Computed properties of Hf2NbGa (Cmcm)

This crystal was built from Hf2NbAl (Cmcm; itself a constructed crystal) by replacing Al by Ga.

How was it computed?
r2SCAN: meta-GGA DFT, gave the structure
HSE06: hybrid DFT, relaxed for itself
PBEsol: plane-wave DFT, relaxed for itself

Computing times, on virtual CPUs of a shared AMD EPYC server
Method | k-points | One run
r2SCAN | 7×7×8 | 92 s on 1 CPU
PBEsol | 7×7×8 | 73 s on 1 CPU
r2SCAN+SOC | 7×7×8 | 1.8 min on 2 CPUs
HSE06 | 6×6×7 | 47 s on 8 CPUs
HISS | 6×6×7 | 51 s on 8 CPUs
One run is the wall time to compute the 8-atom cell from scratch, at fixed geometry with those k-points, plus any analysis of its bands, orbitals and charges, which differs between methods.

HSE06 tends to make a metal's bands too wide and its moments too large, so a GGA is often nearer to measurement. The density of states is a broadened average over interpolated bands, and can be 20% or more from the value at the Fermi level itself.

What does the calculation predict?
Property | Method and value
Formation energy (eV/atom) | r2SCAN gives −0.282, HSE06 gives −0.265, PBEsol gives −0.274
Volume per atom (Å³) | r2SCAN gives 18.93, HSE06 gives 19.11, PBEsol gives 18.43
Bulk modulus (GPa) | r2SCAN gives 129, PBEsol gives 133
Density of states at E_F (states/eV per atom) | r2SCAN gives 0.78, HSE06 gives 0.60, PBEsol gives 0.81
Shear modulus (GPa) | r2SCAN gives 53, PBEsol gives 53
Debye temperature from elasticity (K) | r2SCAN gives 270, PBEsol gives 269

It has no band gap in r2SCAN, and the states at the Fermi level are mainly Hf d and Nb d. It has none in HSE06 or HISS either.

What is known of its stability?
At 0 K, PBEsol finds no imaginary vibration at the zone centre.

Where are the atoms?
data_Hf2NbGa
_symmetry_space_group_name_H-M 'Cmcm'
_symmetry_Int_Tables_number 63
_cell_length_a 6.372
_cell_length_b 9.779
_cell_length_c 4.862
_cell_angle_alpha 90
_cell_angle_beta 90
_cell_angle_gamma 90
loop_
_atom_site_label
_atom_site_fract_x
_atom_site_fract_y
_atom_site_fract_z
Ga1 0 0.1598 0.25
Nb1 0 0.6358 0.25
Hf1 0.2606 0.3958 0.25